Relaxed structures from a DFT study of a C vacancy near the interface of SiO2 on 4H-SiC(1-100)

They can include metastable forms and reference structures, such as a clean host or a free molecule. Learned potentials proposed many of the starting structures, and made any amorphous part.

A periodic cell (C79H4O69Si112, charge +4), relaxed in r2SCAN:
264
Lattice="12.3112 0 0 0 10.0772 0 -0.1149 0.7693 25.09" pbc="T T T"
Si 7.628 5.126 0.138
Si 4.536 5.276 0.147
C 7.837 7.038 0.119
C 4.64 7.192 0.138
C 1.492 7.186 0.224
H 3.046 10.039 0.162
Si 10.747 5.099 0.31
Si 1.491 5.295 0.29
C 10.731 7.001 0.305
C 6.087 4.584 1.046
Si 6.103 2.697 1.129
Si 12.304 2.658 1.149
Si 3.036 2.795 1.102
C 9.157 4.539 1.124
Si 3.065 7.775 1.121
Si 6.153 7.799 1.082
Si 9.189 2.692 1.226
C -0.003 4.548 1.166
C 3.046 4.687 1.179
Si 9.219 7.817 1.234
Si 12.303 7.792 1.185
C 3.056 9.64 1.187
C 6.187 9.664 1.151
C 9.206 9.671 1.171
C 12.241 9.653 1.183
Si 1.51 0.206 2.033
Si 4.599 0.216 2.011
C 1.543 2.099 2.034
C 4.561 2.111 2.006
Si 7.67 0.204 2.091
Si 10.74 0.205 2.096
C 7.634 2.093 2.081
C 10.753 2.093 2.073
Si 6.12 5.225 2.861
Si 9.188 5.217 2.903
Si 12.283 5.212 2.935
Si 3.051 5.263 2.932
C 6.162 7.125 2.855
C 9.212 7.118 2.938
C 12.284 7.114 2.932
C 3.062 7.151 2.912
Si 1.508 2.724 3.809
Si 4.578 2.731 3.784
Si 7.669 2.722 3.832
Si 10.748 2.717 3.831
C 1.517 4.61 3.838
C 4.593 4.614 3.801
C 7.65 4.607 3.801
C 10.732 4.605 3.813
Si 1.521 7.76 3.816
Si 4.604 7.763 3.779
Si 7.666 7.752 3.82
Si 10.758 7.751 3.845
C 1.509 9.647 3.819
C 7.677 9.635 3.85
C 4.604 9.651 3.8
C 10.743 9.635 3.853
Si 3.056 0.189 4.687
Si 6.128 0.192 4.7
Si 9.213 0.194 4.74
Si 12.287 0.196 4.726
C -0.022 2.094 4.713
C 3.068 2.087 4.715
C 6.099 2.087 4.713
C 9.206 2.091 4.723
Si 1.493 5.239 5.607
Si 4.593 5.24 5.57
Si 7.677 5.236 5.581
Si 10.739 5.238 5.595
C 1.516 7.134 5.605
C 4.603 7.134 5.572
C 7.672 7.13 5.594
C 10.749 7.127 5.61
Si 2.952 2.758 6.434
Si 6.211 2.752 6.433
Si 9.225 2.723 6.49
Si 12.268 2.724 6.48
C 3.067 4.606 6.503
C 6.112 4.602 6.477
C 9.207 4.606 6.487
C 12.271 4.608 6.501
Si 3.061 7.733 6.487
Si 6.137 7.737 6.48
Si 9.216 7.754 6.503
Si 12.28 7.753 6.513
C -0.024 9.641 6.5
C 9.217 9.643 6.508
C 3.049 9.657 6.479
C 6.141 9.658 6.482
C 1.507 2.084 7.374
C 7.661 2.085 7.372
C 10.755 2.095 7.405
Si 4.594 10.116 7.367
Si 1.498 10.264 7.394
Si 7.69 10.267 7.391
Si 10.756 10.271 7.41
Si 6.136 5.243 8.25
C 6.149 7.13 8.247
Si 3.041 5.24 8.297
Si 9.216 5.243 8.275
Si 12.26 5.24 8.293
C -0.036 7.129 8.292
C 3.062 7.129 8.272
C 9.215 7.132 8.272
Si 1.476 2.719 9.149
Si 7.682 2.73 9.143
C 7.66 4.608 9.107
C 4.601 9.638 9.135
Si 10.761 2.724 9.199
Si 4.596 2.756 9.164
C 1.489 4.6 9.157
C 4.608 4.611 9.155
C 10.727 4.612 9.221
Si 4.624 7.722 9.154
Si 1.508 7.751 9.172
Si 7.686 7.757 9.166
Si 10.733 7.755 9.201
C 1.504 9.639 9.163
C 7.687 9.645 9.153
C 10.761 9.645 9.184
C 3.059 2.053 9.896
C 6.115 2.076 9.942
C 9.202 2.09 10.033
Si 3.051 10.229 10.032
Si 6.147 10.267 10.015
C -0.012 2.104 10.118
Si -0.023 10.275 10.108
Si 9.229 10.277 10.068
Si 1.481 5.247 10.94
Si 7.643 5.254 10.859
C 1.519 7.135 10.941
C 4.666 7.129 10.931
C 7.682 7.145 10.94
Si 4.642 5.238 11.017
Si 10.733 5.261 11.037
C 10.711 7.152 11.002
Si 3.043 2.717 11.632
Si 6.052 2.696 11.73
Si 9.235 2.681 11.805
C 3.034 4.6 11.752
C 9.103 4.572 11.808
Si 3.106 7.708 11.793
Si -0.03 7.768 11.834
Si 6.181 7.812 11.849
C 3.08 9.58 11.799
C 6.143 9.693 11.772
C 9.228 9.7 11.849
Si -0.011 2.763 11.945
C 6.203 4.563 11.865
C -0.044 4.653 11.941
Si 9.18 7.821 11.896
C -0.016 9.631 11.892
C 4.516 2.098 12.598
C 7.598 2.125 12.643
C 1.613 2.048 12.654
C 10.736 2.089 12.735
Si 1.57 10.216 12.718
Si 4.594 10.284 12.677
Si 7.666 10.319 12.7
Si 10.773 10.288 12.825
O 8.702 4.931 13.16
O 3.295 6.934 13.233
O 12.236 7.107 13.324
Si 2.991 5.348 13.482
O 6.382 7.488 13.461
O 8.964 7.544 13.511
Si 7.135 4.478 13.55
Si 0.073 5.512 13.649
H 10.667 2.486 13.76
O 2.124 2.538 13.935
O 7.345 2.846 13.862
H 4.635 9.822 14.076
Si 3.766 2.781 14.156
O 1.562 5.253 14.204
O 1.74 9.698 14.229
O 7.612 9.706 14.2
O 4.016 4.406 14.322
Si 7.652 8.073 14.365
O 10.822 9.821 14.378
O 11.358 5.07 14.795
O 6.634 5.12 14.89
O 4.207 2.064 15.497
Si 1.758 8.979 15.69
O 2.788 7.719 15.753
O 7.635 7.779 15.941
Si 11.182 9.389 15.919
O 0.229 8.499 15.951
O 11.013 3.072 16.437
Si 11.321 4.661 16.373
Si 6.096 5.152 16.429
O 5.059 6.393 16.476
O 9.939 8.64 16.585
O 11.503 0.59 16.826
O 2.272 10.086 16.761
Si 4.193 2.82 16.945
Si 3.973 7.51 16.862
O 5.487 3.759 16.967
O 2.95 3.846 17.078
O 0.446 4.918 17.109
O 10.111 5.438 17.084
O 4.61 9.009 17.121
O 7.416 5.259 17.295
Si 8.5 8.325 17.252
Si 11.691 2.023 17.472
O 0.93 2.412 17.707
Si 3.573 10.135 17.747
Si 1.524 3.917 17.821
O 7.761 9.619 17.942
O 4.163 1.555 17.952
Si 8.802 5.52 18.03
O 3.232 7.086 18.245
O 8.678 7.13 18.364
O 11.021 2.155 18.931
O 8.906 4.357 19.173
O 3.16 9.581 19.215
O 1.787 4.339 19.359
Si 8.015 10.195 19.467
Si 3.315 8.005 19.579
O 9.592 9.78 19.586
O 7.887 1.768 19.758
O 4.795 7.769 20.184
Si 8.562 3.213 20.3
O 11.693 8.138 20.329
Si 11.278 2.157 20.529
O 2.087 7.596 20.528
O 7.029 9.3 20.461
Si 10.69 9.374 20.686
Si 1.194 4.328 20.854
O 0.193 3.072 21.032
Si 6.118 8.063 21.041
O 11.545 10.707 21.032
O 9.892 2.756 21.116
O 0.378 5.722 21.088
Si 0.598 7.326 21.068
O 6.945 6.668 21.227
O 7.759 4.13 21.427
O 2.439 4.134 21.924
O 9.696 8.97 21.915
Si 7.778 5.596 22.111
O 9.234 6.376 22.343
O 5.561 8.346 22.546
O 0.56 7.9 22.591
Si 9.372 7.853 22.966
O 2.95 8.929 23.103
Si 2.748 4.499 23.454
Si 1.412 8.793 23.606
Si 4.495 8.93 23.574
O 4.099 5.415 23.744
O 7.301 5.443 23.682
O 0.795 10.313 23.688
O 4.953 10.502 23.742
O 7.651 0.887 23.851
O 10.507 0.874 23.884
O 1.468 5.418 23.896
O 8.045 8.255 23.921
H 10.697 5.455 23.991
O 10.568 8.154 24.071
Si 6.173 1.125 24.526
Si 12.001 1.054 24.536
Si 9.078 1.218 24.567
O 2.867 3.265 24.561
O 5.972 2.731 24.748
O -0.082 2.669 24.766
O 9.073 2.833 24.816

A periodic cell (C79H4O69Si112, net moment 2 μB), relaxed in r2SCAN:
264
Lattice="12.3112 0 0 0 10.0772 0 -0.1149 0.7693 25.09" pbc="T T T"
Si 7.624 5.17 0.194
Si 4.532 5.283 0.181
C 7.762 7.076 0.21
C 1.494 7.188 0.243
C 4.609 7.198 0.159
H 3.044 10.041 0.186
Si 1.484 5.297 0.319
Si 10.75 5.147 0.357
C 10.744 7.041 0.378
Si 3.033 2.791 1.144
C 9.152 4.547 1.139
C 6.077 4.583 1.065
Si 3.06 7.771 1.135
Si 6.165 7.779 1.062
Si 6.093 2.7 1.165
Si 12.301 2.658 1.174
C 12.304 4.542 1.181
C 3.039 4.684 1.194
Si 9.214 7.765 1.204
Si 12.285 7.767 1.188
C 3.048 9.64 1.209
C 12.238 9.646 1.202
C 6.167 9.662 1.175
C 9.191 9.661 1.192
Si 9.177 2.704 1.252
Si 4.595 0.212 2.041
C 4.553 2.111 2.042
Si 1.504 0.203 2.053
Si 7.662 0.197 2.107
Si 10.725 0.192 2.103
C 1.536 2.095 2.055
C 7.621 2.093 2.109
C 10.744 2.087 2.079
Si 6.112 5.225 2.886
Si 9.18 5.218 2.923
C 3.058 7.148 2.926
C 6.151 7.125 2.863
C 12.29 7.109 2.947
Si 12.285 5.208 2.952
Si 3.049 5.26 2.957
C 9.208 7.115 2.954
Si 1.519 2.716 3.846
Si 4.57 2.722 3.843
Si 10.741 2.71 3.838
C 1.513 4.604 3.847
C 4.587 4.61 3.819
C 7.644 4.599 3.812
C 10.729 4.598 3.819
Si 7.666 7.746 3.82
Si 10.75 7.738 3.841
Si 1.516 7.759 3.829
Si 4.606 7.762 3.793
C 1.506 9.648 3.831
C 4.598 9.65 3.822
Si 7.639 2.714 3.878
C 7.665 9.635 3.861
C 10.738 9.627 3.859
Si 3.052 0.193 4.719
Si 6.121 0.194 4.736
Si 9.206 0.187 4.742
Si 12.281 0.19 4.728
C 9.203 2.084 4.726
C 12.279 2.088 4.715
C 3.059 2.09 4.761
C 6.081 2.09 4.787
Si 1.497 5.242 5.613
Si 4.59 5.24 5.59
Si 7.669 5.236 5.587
Si 10.738 5.232 5.598
C 1.507 7.132 5.608
C 4.602 7.133 5.58
C 7.678 7.124 5.592
C 10.749 7.12 5.611
Si 9.223 2.711 6.494
Si 12.262 2.714 6.483
Si 2.996 2.753 6.545
C 3.04 4.635 6.49
C 6.131 4.625 6.468
C 9.209 4.599 6.484
C 12.267 4.602 6.497
Si 3.058 7.74 6.489
Si 6.143 7.74 6.481
Si 9.215 7.746 6.494
Si 12.28 7.747 6.505
C 3.04 9.629 6.487
C 6.149 9.623 6.49
C 9.221 9.632 6.508
C 12.28 9.633 6.5
Si 6.148 2.746 6.585
C 1.456 2.076 7.364
C 7.708 2.073 7.369
C 10.751 2.091 7.401
Si 4.597 10.193 7.379
Si 1.501 10.263 7.38
Si 7.686 10.262 7.38
Si 10.754 10.269 7.401
Si 6.134 5.239 8.234
C 6.158 7.122 8.249
Si 3.055 5.233 8.278
Si 9.216 5.228 8.265
Si 12.264 5.226 8.283
C -0.034 7.118 8.288
C 3.062 7.121 8.273
C 9.219 7.12 8.269
Si 4.631 2.698 8.835
Si 1.489 2.693 9.122
Si 7.684 2.701 9.126
C 1.493 4.585 9.143
C 4.614 4.596 9.127
C 7.665 4.591 9.093
Si 4.629 7.71 9.148
C 4.605 9.58 9.142
C 7.693 9.627 9.147
Si 10.759 2.712 9.189
C 10.733 4.603 9.213
Si 1.516 7.742 9.155
Si 7.687 7.747 9.155
Si 10.737 7.747 9.188
C 1.503 9.625 9.155
C 10.763 9.636 9.178
C 3.098 2.037 9.817
C 6.101 2.056 9.888
C 9.211 2.076 10.03
Si 3.07 10.221 9.992
Si 6.137 10.256 9.983
C -0.008 2.094 10.108
Si -0.018 10.267 10.087
Si 9.226 10.27 10.052
Si 7.657 5.229 10.838
Si 1.489 5.228 10.91
C 1.523 7.119 10.93
C 4.673 7.091 10.926
C 7.691 7.126 10.937
Si 4.654 5.198 10.953
Si 10.725 5.254 11.023
C 10.719 7.146 10.997
Si 3.074 2.688 11.54
Si 6.063 2.666 11.652
C 3.044 4.574 11.719
Si 9.22 2.681 11.798
C 6.21 4.535 11.829
C 9.127 4.556 11.775
Si 3.119 7.685 11.766
Si -0.022 7.757 11.813
Si 6.18 7.789 11.826
C 3.083 9.558 11.78
C 6.146 9.664 11.751
C 9.229 9.687 11.84
Si -0.004 2.748 11.918
C -0.037 4.643 11.926
Si 9.183 7.811 11.879
C -0.014 9.619 11.882
C 4.528 2.078 12.548
C 1.635 2.04 12.596
C 7.6 2.106 12.6
Si 4.601 10.268 12.633
C 10.748 2.082 12.721
Si 1.58 10.213 12.673
Si 7.651 10.319 12.663
Si 10.769 10.286 12.795
O 8.688 4.932 13.145
O 3.285 6.912 13.221
O -0.059 7.096 13.316
Si 3.001 5.317 13.431
Si 7.14 4.432 13.501
O 6.384 7.489 13.457
O 8.977 7.555 13.512
Si 0.093 5.497 13.615
H 10.684 2.473 13.746
O 2.144 2.515 13.892
O 7.28 2.817 13.851
H 4.632 9.826 14.043
Si 3.784 2.762 14.083
O 1.577 5.227 14.184
O 1.727 9.716 14.21
O 7.611 9.717 14.183
O 4.023 4.388 14.297
Si 7.655 8.086 14.334
O 10.822 9.821 14.368
O 6.642 5.112 14.844
O 11.394 5.083 14.804
O 4.2 2.068 15.457
O 2.792 7.731 15.731
Si 1.761 8.992 15.652
O 7.646 7.811 15.929
Si 11.188 9.402 15.895
O 0.237 8.512 15.954
Si 11.341 4.677 16.37
Si 6.111 5.152 16.366
O 5.075 6.4 16.444
O 11.027 3.089 16.453
O 9.955 8.664 16.604
O 2.282 10.092 16.738
O 11.518 0.606 16.807
Si 3.988 7.518 16.82
Si 4.198 2.829 16.888
O 5.489 3.772 16.936
O 2.956 3.85 17.073
O 0.455 4.924 17.14
O 10.128 5.447 17.092
O 4.628 9.018 17.079
Si 8.502 8.346 17.239
O 7.426 5.258 17.251
Si 11.703 2.027 17.472
O 0.942 2.416 17.718
Si 3.592 10.143 17.705
Si 1.542 3.92 17.834
O 4.179 1.565 17.909
Si 8.797 5.527 18.01
O 7.775 9.635 17.961
O 3.258 7.098 18.212
O 8.667 7.136 18.343
O 11.034 2.144 18.932
O 8.886 4.363 19.156
O 3.193 9.592 19.179
O 1.827 4.327 19.372
Si 8.021 10.202 19.497
Si 3.338 8.014 19.551
O 9.595 9.788 19.617
O 7.894 1.785 19.785
O 4.818 7.773 20.146
Si 8.562 3.248 20.322
O 11.695 8.157 20.351
Si 11.286 2.162 20.533
O 2.088 7.613 20.468
O 7.016 9.314 20.471
Si 10.675 9.376 20.744
Si 1.218 4.337 20.87
O 0.208 3.081 21.013
O 11.54 10.72 21.047
O 9.91 2.793 21.104
O 0.402 5.735 21.058
Si 0.616 7.344 21.071
Si 6.109 8.069 21.068
O 6.932 6.676 21.245
O 7.786 4.179 21.444
O 9.676 8.985 21.947
O 2.442 4.141 21.951
Si 7.801 5.649 22.167
O 9.24 6.432 22.355
O 5.489 8.351 22.53
O 0.622 7.897 22.578
Si 9.374 7.9 23.072
O 2.934 8.973 23.12
Si 2.746 4.506 23.5
Si 1.404 8.796 23.649
Si 4.473 8.935 23.618
O 7.311 5.473 23.719
O 0.761 10.308 23.69
O 4.096 5.42 23.762
O 4.962 10.502 23.751
O 7.639 0.906 23.871
O 10.489 0.889 23.904
O 1.461 5.421 23.912
O 7.998 8.249 23.908
H 10.69 5.497 24.038
O 10.652 8.134 24.05
Si 11.982 1.045 24.575
Si 6.166 1.124 24.572
Si 9.062 1.214 24.615
O 2.865 3.265 24.586
O -0.083 2.663 24.782
O 5.953 2.733 24.775
O 9.054 2.835 24.84

A periodic cell (C79H4O69Si112, charge -2, net moment 2 μB), relaxed in r2SCAN:
264
Lattice="12.3112 0 0 0 10.0772 0 -0.1149 0.7693 25.09" pbc="T T T"
Si 4.487 5.298 0.22
Si 7.561 5.273 0.194
C 1.416 7.192 0.229
C 4.536 7.194 0.23
H 2.995 10.035 0.203
Si 10.661 5.165 0.321
Si 1.42 5.303 0.31
C 10.592 7.057 0.297
C 7.587 7.051 0.413
C 6.014 4.578 1.074
C 9.094 4.558 1.14
Si 6.116 7.742 1.136
Si 2.989 7.77 1.144
Si 12.167 7.769 1.12
Si 6.035 2.708 1.167
Si 9.111 2.723 1.245
Si 12.227 2.673 1.17
Si 2.974 2.8 1.151
C 12.23 4.561 1.168
C 2.968 4.689 1.207
Si 9.052 7.734 1.16
C 2.981 9.642 1.23
C 6.1 9.652 1.227
C 9.127 9.657 1.216
C 12.167 9.652 1.201
Si 1.432 0.207 2.05
Si 4.536 0.21 2.058
Si 7.602 0.199 2.12
Si 10.652 0.192 2.105
C 1.466 2.104 2.056
C 4.489 2.113 2.057
C 7.562 2.101 2.123
C 10.68 2.093 2.086
Si 6.05 5.245 2.885
Si 9.117 5.244 2.905
Si 12.213 5.22 2.937
C 12.205 7.121 2.916
C 2.978 7.155 2.948
Si 2.982 5.268 2.962
C 6.037 7.136 2.963
C 9.15 7.134 2.978
Si 1.451 2.726 3.842
Si 4.507 2.731 3.845
Si 10.68 2.722 3.835
C 4.521 4.615 3.833
C 7.587 4.61 3.82
C 10.668 4.607 3.825
Si 7.598 7.745 3.83
Si 10.678 7.745 3.834
Si 1.435 7.765 3.814
Si 4.524 7.767 3.834
C 1.439 9.655 3.84
Si 7.582 2.728 3.877
C 1.443 4.613 3.852
C 7.606 9.643 3.886
C 10.681 9.636 3.873
C 4.526 9.659 3.853
Si 2.986 0.201 4.727
Si 6.061 0.2 4.745
Si 9.149 0.193 4.747
Si 12.219 0.198 4.731
C 9.146 2.092 4.738
C 12.217 2.096 4.726
C 2.99 2.098 4.769
C 6.019 2.097 4.803
Si 4.533 5.248 5.595
Si 7.619 5.247 5.584
Si 10.687 5.24 5.594
Si 1.437 5.251 5.611
C 1.445 7.141 5.612
C 4.531 7.14 5.625
C 7.626 7.133 5.62
C 10.703 7.128 5.624
Si 9.175 2.718 6.496
Si 12.21 2.721 6.486
Si 2.931 2.764 6.539
C 2.982 4.643 6.501
C 6.081 4.635 6.477
C 9.161 4.605 6.492
C 12.215 4.608 6.509
Si 2.995 7.745 6.505
Si 6.089 7.744 6.494
Si 9.167 7.751 6.501
Si 12.227 7.753 6.511
C 2.984 9.637 6.507
C 6.096 9.632 6.511
C 9.174 9.638 6.524
C 12.23 9.64 6.514
Si 6.104 2.759 6.587
C 1.402 2.082 7.378
C 7.661 2.078 7.378
C 10.704 2.096 7.414
Si 4.546 10.195 7.398
Si 1.449 10.269 7.391
Si 7.64 10.266 7.387
Si 10.709 10.274 7.41
Si 6.093 5.243 8.239
Si 3.012 5.235 8.285
Si 9.178 5.232 8.267
Si 12.225 5.23 8.287
C 3.016 7.123 8.295
C 6.117 7.125 8.269
C 9.184 7.124 8.285
C 12.24 7.122 8.303
Si 4.598 2.687 8.819
Si 1.452 2.696 9.131
Si 7.646 2.703 9.13
C 4.576 4.593 9.134
C 7.627 4.594 9.101
Si 10.724 2.715 9.197
C 1.453 4.588 9.157
C 10.697 4.606 9.224
Si 1.476 7.744 9.17
Si 4.589 7.71 9.163
Si 7.651 7.749 9.165
Si 10.703 7.75 9.197
C 1.465 9.628 9.172
C 4.567 9.577 9.162
C 7.659 9.63 9.161
C 10.732 9.64 9.197
C 3.061 2.038 9.826
C 6.067 2.056 9.896
C 9.176 2.076 10.038
Si 3.034 10.223 10.005
Si 6.104 10.256 9.993
C -0.041 2.097 10.128
Si -0.046 10.27 10.107
Si 9.194 10.271 10.063
Si 7.631 5.23 10.842
Si 1.46 5.23 10.921
C 1.495 7.121 10.948
C 4.646 7.088 10.946
C 7.666 7.127 10.95
Si 4.626 5.194 10.957
Si 10.701 5.254 11.027
C 10.697 7.148 11.009
Si 3.046 2.686 11.548
Si 6.04 2.666 11.653
C 3.016 4.575 11.73
Si 9.195 2.679 11.801
C 6.188 4.535 11.837
C 9.105 4.553 11.774
Si 3.093 7.687 11.781
Si -0.045 7.76 11.829
Si 6.158 7.788 11.843
C 3.061 9.559 11.794
C 6.125 9.662 11.763
Si -0.027 2.748 11.939
C 12.249 4.644 11.941
Si 9.162 7.812 11.885
C -0.025 9.621 11.912
C 9.212 9.689 11.856
C 4.507 2.079 12.546
C 1.618 2.036 12.629
C 7.576 2.105 12.604
Si 4.582 10.269 12.641
C 10.72 2.084 12.735
Si 1.577 10.204 12.72
Si 7.631 10.317 12.674
Si 10.758 10.287 12.817
O 8.677 4.927 13.144
O 3.254 6.921 13.243
O 12.231 7.1 13.331
Si 2.984 5.322 13.441
Si 7.13 4.431 13.505
O 6.378 7.495 13.476
O 8.97 7.554 13.516
Si 0.076 5.501 13.627
H 10.65 2.476 13.76
O 2.144 2.522 13.918
O 7.262 2.815 13.856
Si 3.788 2.771 14.087
H 4.621 9.834 14.052
O 1.562 5.226 14.193
O 7.601 9.716 14.193
O 4.024 4.398 14.289
O 1.801 9.7 14.253
Si 7.657 8.085 14.352
O 10.867 9.833 14.39
O 11.387 5.1 14.824
O 6.675 5.119 14.852
O 4.268 2.077 15.438
Si 1.855 8.988 15.719
O 2.863 7.711 15.859
O 7.695 7.806 15.939
Si 11.255 9.378 15.909
O 0.32 8.52 15.971
O 11.102 3.056 16.395
Si 11.386 4.654 16.383
Si 6.19 5.166 16.391
O 5.179 6.427 16.444
O 10.055 8.549 16.556
O 2.369 10.088 16.802
O 11.525 0.576 16.853
Si 4.266 2.84 16.872
O 5.549 3.787 16.935
Si 4.123 7.547 16.906
O 3.01 3.853 16.997
O 4.738 9.072 17.042
O 0.512 4.896 17.129
O 7.523 5.229 17.249
O 10.197 5.396 17.153
Si 8.6 8.323 17.234
Si 11.766 2.022 17.454
O 1.021 2.384 17.646
Si 1.616 3.889 17.795
Si 3.707 10.153 17.751
O 4.251 1.6 17.904
O 7.99 9.667 17.915
Si 8.861 5.512 18.069
O 8.744 7.126 18.347
O 3.575 7.141 18.366
O 11.132 2.257 18.908
O 8.943 4.39 19.236
O 3.41 9.613 19.236
O 1.96 4.266 19.322
O 9.864 9.824 19.541
Si 8.255 10.198 19.477
O 8.087 1.78 19.712
Si 3.772 8.075 19.715
O -0.001 8.387 19.985
O 5.253 7.974 20.236
Si 8.652 3.211 20.361
O 7.267 9.368 20.42
Si 11.403 2.227 20.514
Si 11.089 9.37 20.51
O 2.539 7.622 20.665
Si 1.338 4.413 20.814
O 0.629 5.87 20.881
O 11.771 0.713 20.956
O 0.268 3.218 20.988
Si 0.962 7.466 20.958
O 10.022 2.779 21.125
O 6.924 6.454 21.229
Si 6.585 8.099 21.384
O 7.806 4 21.509
O 10.4 8.514 21.634
O 2.506 4.185 21.942
Si 7.823 5.508 22.188
O 9.322 6.19 22.275
O 0.684 7.953 22.475
O 7.92 8.353 22.505
O 5.468 8.248 22.618
Si 9.399 7.797 22.656
O 2.929 9.019 23.197
Si 2.735 4.53 23.509
Si 1.388 8.814 23.636
Si 4.482 8.892 23.662
O 0.702 10.311 23.698
O 4.066 5.44 23.797
O 7.341 5.412 23.752
O 4.936 10.476 23.777
O 7.592 0.865 23.907
O 10.43 0.883 23.898
O 1.422 5.419 23.903
H 10.647 5.465 24.023
O 10.287 8.173 23.995
Si 11.917 1.05 24.573
Si 6.125 1.087 24.611
Si 9.007 1.191 24.637
O 2.821 3.278 24.591
O 5.904 2.702 24.8
O 12.166 2.669 24.784
O 9.003 2.816 24.852
